Relaxed structures: SrSnGe

In SrSnGe, one Sn atom in 9 was replaced by In or Bi. All runs used one cell of 27 atoms, in which the atoms and the lattice relaxed.

SrSnGe (P3m1), relaxed in r2SCAN (our DFT code):
{"group": "P3m1", "cell": {"a": 4.345, "c": 5.399}, "sites": [["Ge", "1b", "1/3", "2/3", 0.6508], ["Sn", "1c", "2/3", "1/3", 0.4416], ["Sr", "1a", 0, 0, 0]]}

SrSnGe (P3m1), relaxed in PBEsol (our DFT code):
{"group": "P3m1", "cell": {"a": 4.333, "c": 5.248}, "sites": [["Ge", "1b", "1/3", "2/3", 0.6528], ["Sn", "1c", "2/3", "1/3", 0.44], ["Sr", "1a", 0, 0, 0.9998]]}

SrSnGe (P3m1), relaxed in GAM (VASP):
{"group": "P3m1", "cell": {"a": 4.494, "c": 5.579}, "sites": [["Ge", "1b", "1/3", "2/3", 0.6462], ["Sn", "1c", "2/3", "1/3", 0.4455], ["Sr", "1a", 0, 0, 0.0008]]}

SrSnGe (P3m1), relaxed in AM05 (VASP):
{"group": "P3m1", "cell": {"a": 4.383, "c": 5.192}, "sites": [["Ge", "1b", "1/3", "2/3", 0.3558], ["Sn", "1c", "2/3", "1/3", 0.5564], ["Sr", "1a", 0, 0, 0.9952]]}

SrSnGe (P3m1), relaxed in r2SCAN+rVV10 (our DFT code):
{"group": "P3m1", "cell": {"a": 4.331, "c": 5.346}, "sites": [["Ge", "1b", "1/3", "2/3", 0.3493], ["Sn", "1c", "2/3", "1/3", 0.5593], ["Sr", "1a", 0, 0, 0.9989]]}

SrSnGe (P3m1), relaxed in HSE06 (our DFT code):
{"group": "P3m1", "cell": {"a": 4.329, "c": 5.418}, "sites": [["Ge", "1b", "1/3", "2/3", 0.351], ["Sn", "1c", "2/3", "1/3", 0.5599], ["Sr", "1a", 0, 0, 0.9966]]}

SrSnGe (P3m1), relaxed in rev-vdW-DF2 (CP2K):
{"group": "P3m1", "cell": {"a": 4.415, "c": 5.331}, "sites": [["Ge", "1b", "1/3", "2/3", 0.344], ["Sn", "1c", "2/3", "1/3", 0.5631], ["Sr", "1a", 0, 0, 0.0004]]}

In substituting for Sn in SrSnGe (P3m1), 1 in 9, relaxed in r2SCAN (our DFT code):
{"group": "R3m", "cell": {"a": 13.082, "c": 16.034}, "sites": [["Ge", "9b", 0.2212, 0.1106, 0.7734], ["Ge", "9b", 0.222, 0.444, 0.7704], ["Ge", "9b", 0.222, 0.444, 0.1037], ["In", "3a", 0, 0, 0.0353], ["Sn", "3a", 0, 0, 0.3684], ["Sn", "3a", 0, 0, 0.7034], ["Sn", "18c", 0.0001, 0.3312, 0.7036], ["Sr", "9b", 0.1107, 0.2214, 0.5549], ["Sr", "9b", 0.1109, 0.5555, 0.8884], ["Sr", "9b", 0.111, 0.5555, 0.5588]]}

In substituting for Sn in SrSnGe (P3m1), 1 in 9, relaxed in PBEsol (our DFT code):
{"group": "R3m", "cell": {"a": 13.074, "c": 15.542}, "sites": [["Ge", "9b", 0.1099, 0.2199, 0.2241], ["Ge", "9b", 0.1101, 0.5551, 0.5635], ["Ge", "9b", 0.111, 0.222, 0.5654], ["In", "3a", 0, 0, 0.9645], ["Sn", "3a", 0, 0, 0.296], ["Sn", "3a", 0, 0, 0.6328], ["Sn", "18c", 0.0013, 0.3299, 0.2965], ["Sr", "9b", 0.221, 0.1105, 0.4452], ["Sr", "9b", 0.2215, 0.4429, 0.773], ["Sr", "9b", 0.222, 0.4439, 0.4456]]}

In substituting for Sn in SrSnGe (P3m1), 1 in 9, relaxed in GAM (VASP):
{"group": "R3m", "cell": {"a": 13.503, "c": 16.481}, "sites": [["Ge", "9b", 0.1083, 0.5542, 0.2313], ["Ge", "9b", 0.1094, 0.2188, 0.8906], ["Ge", "9b", 0.1111, 0.2222, 0.2322], ["In", "3a", 0, 0, 0.6294], ["Sn", "3a", 0, 0, 0.2982], ["Sn", "3a", 0, 0, 0.9629], ["Sn", "18c", 0.0024, 0.3296, 0.9623], ["Sr", "9b", 0.2209, 0.4418, 0.4394], ["Sr", "9b", 0.2218, 0.1109, 0.4465], ["Sr", "9b", 0.222, 0.111, 0.1127]]}

In substituting for Sn in SrSnGe (P3m1), 1 in 9, relaxed in AM05 (VASP):
{"group": "R3m", "cell": {"a": 13.111, "c": 15.639}, "sites": [["Ge", "9b", 0.11, 0.2201, 0.891], ["Ge", "9b", 0.1103, 0.5552, 0.2305], ["Ge", "9b", 0.1111, 0.2222, 0.232], ["In", "3a", 0, 0, 0.6311], ["Sn", "3a", 0, 0, 0.2991], ["Sn", "3a", 0, 0, 0.9623], ["Sn", "18c", 0.0013, 0.3301, 0.963], ["Sr", "9b", 0.2211, 0.1105, 0.1118], ["Sr", "9b", 0.2215, 0.443, 0.4399], ["Sr", "9b", 0.222, 0.444, 0.1122]]}

In substituting for Sn in SrSnGe (P3m1), 1 in 9, relaxed in r2SCAN+rVV10 (our DFT code):
{"group": "R3m", "cell": {"a": 13.041, "c": 15.873}, "sites": [["Ge", "9b", 0.1105, 0.221, 0.893], ["Ge", "9b", 0.1106, 0.5553, 0.8966], ["Ge", "9b", 0.1107, 0.5554, 0.2296], ["In", "3a", 0, 0, 0.6315], ["Sn", "3a", 0, 0, 0.2986], ["Sn", "3a", 0, 0, 0.9635], ["Sn", "18c", 0.0024, 0.3357, 0.63], ["Sr", "9b", 0.2213, 0.1107, 0.1116], ["Sr", "9b", 0.2221, 0.4441, 0.4408], ["Sr", "9b", 0.2221, 0.4442, 0.1113]]}

In substituting for Sn in SrSnGe (P3m1), 1 in 9, relaxed in rev-vdW-DF2 (CP2K):
{"group": "R3m", "cell": {"a": 13.309, "c": 15.827}, "sites": [["Ge", "9b", 0.1097, 0.2194, 0.2228], ["Ge", "9b", 0.11, 0.555, 0.562], ["Ge", "9b", 0.1111, 0.2222, 0.5644], ["In", "3a", 0, 0, 0.9656], ["Sn", "3a", 0, 0, 0.2976], ["Sn", "3a", 0, 0, 0.6339], ["Sn", "18c", 0.0011, 0.3293, 0.2976], ["Sr", "9b", 0.2209, 0.1104, 0.4458], ["Sr", "9b", 0.2216, 0.4432, 0.7723], ["Sr", "9b", 0.222, 0.4439, 0.446]]}

Bi substituting for Sn in SrSnGe (P3m1), 1 in 9, relaxed in r2SCAN (our DFT code):
{"group": "R3m", "cell": {"a": 13.177, "c": 15.994}, "sites": [["Bi", "3a", 0, 0, 0.6208], ["Ge", "9b", 0.0938, 0.5469, 0.2324], ["Ge", "9b", 0.1101, 0.2201, 0.2312], ["Ge", "9b", 0.1102, 0.2203, 0.8885], ["Sn", "3a", 0, 0, 0.3019], ["Sn", "3a", 0, 0, 0.9597], ["Sn", "18c", 0.0016, 0.3426, 0.6317], ["Sr", "9b", 0.2203, 0.1102, 0.4521], ["Sr", "9b", 0.2208, 0.1104, 0.1097], ["Sr", "9b", 0.2216, 0.4433, 0.4361]]}

Bi substituting for Sn in SrSnGe (P3m1), 1 in 9, relaxed in PBEsol (our DFT code):
{"group": "R3m", "cell": {"a": 13.184, "c": 15.458}, "sites": [["Bi", "3a", 0, 0, 0.9556], ["Ge", "9b", 0.0928, 0.5464, 0.569], ["Ge", "9b", 0.1084, 0.2167, 0.2185], ["Ge", "9b", 0.1094, 0.2187, 0.5661], ["Sn", "3a", 0, 0, 0.2925], ["Sn", "3a", 0, 0, 0.6374], ["Sn", "18c", 0.0019, 0.3466, 0.9647], ["Sr", "9b", 0.2193, 0.1096, 0.7882], ["Sr", "9b", 0.2198, 0.4395, 0.7665], ["Sr", "9b", 0.2207, 0.1103, 0.4413]]}

Bi substituting for Sn in SrSnGe (P3m1), 1 in 9, relaxed in GAM (VASP):
{"group": "R3m", "cell": {"a": 13.633, "c": 16.476}, "sites": [["Bi", "3a", 0, 0, 0.9556], ["Ge", "9b", 0.0953, 0.5477, 0.5675], ["Ge", "9b", 0.1098, 0.2196, 0.2229], ["Ge", "9b", 0.11, 0.22, 0.5645], ["Sn", "3a", 0, 0, 0.2933], ["Sn", "3a", 0, 0, 0.6338], ["Sn", "18c", 0.0004, 0.3421, 0.9633], ["Sr", "9b", 0.2197, 0.1098, 0.7868], ["Sr", "9b", 0.2207, 0.4415, 0.7692], ["Sr", "9b", 0.2215, 0.1108, 0.4426]]}

Bi substituting for Sn in SrSnGe (P3m1), 1 in 9, relaxed in AM05 (VASP):
{"group": "R3m", "cell": {"a": 13.232, "c": 15.532}, "sites": [["Bi", "3a", 0, 0, 0.9564], ["Ge", "9b", 0.0931, 0.5465, 0.5704], ["Ge", "9b", 0.1081, 0.2162, 0.2175], ["Ge", "9b", 0.1094, 0.2187, 0.5667], ["Sn", "3a", 0, 0, 0.2917], ["Sn", "3a", 0, 0, 0.6375], ["Sn", "18c", 0.002, 0.3475, 0.9642], ["Sr", "9b", 0.219, 0.4379, 0.7661], ["Sr", "9b", 0.2191, 0.1096, 0.7888], ["Sr", "9b", 0.2205, 0.1102, 0.4412]]}

Bi substituting for Sn in SrSnGe (P3m1), 1 in 9, relaxed in r2SCAN+rVV10 (our DFT code):
{"group": "R3m", "cell": {"a": 13.136, "c": 15.823}, "sites": [["Bi", "3a", 0, 0, 0.9544], ["Ge", "9b", 0.0933, 0.5466, 0.5664], ["Ge", "9b", 0.11, 0.2199, 0.5646], ["Ge", "9b", 0.1102, 0.2204, 0.2213], ["Sn", "3a", 0, 0, 0.2927], ["Sn", "3a", 0, 0, 0.6358], ["Sn", "18c", 0.0014, 0.3431, 0.9655], ["Sr", "9b", 0.2199, 0.1099, 0.7856], ["Sr", "9b", 0.2206, 0.1103, 0.4424], ["Sr", "9b", 0.2216, 0.4431, 0.7687]]}

Bi substituting for Sn in SrSnGe (P3m1), 1 in 9, relaxed in rev-vdW-DF2 (CP2K):
{"group": "R3m", "cell": {"a": 13.42, "c": 15.771}, "sites": [["Bi", "3a", 0, 0, 0.9548], ["Ge", "9b", 0.0921, 0.546, 0.5665], ["Ge", "9b", 0.1079, 0.2157, 0.2165], ["Ge", "9b", 0.1096, 0.2192, 0.5659], ["Sn", "3a", 0, 0, 0.2945], ["Sn", "3a", 0, 0, 0.6389], ["Sn", "18c", 0.0036, 0.3478, 0.966], ["Sr", "9b", 0.2201, 0.1101, 0.7886], ["Sr", "9b", 0.2202, 0.4404, 0.765], ["Sr", "9b", 0.2204, 0.1102, 0.4436]]}
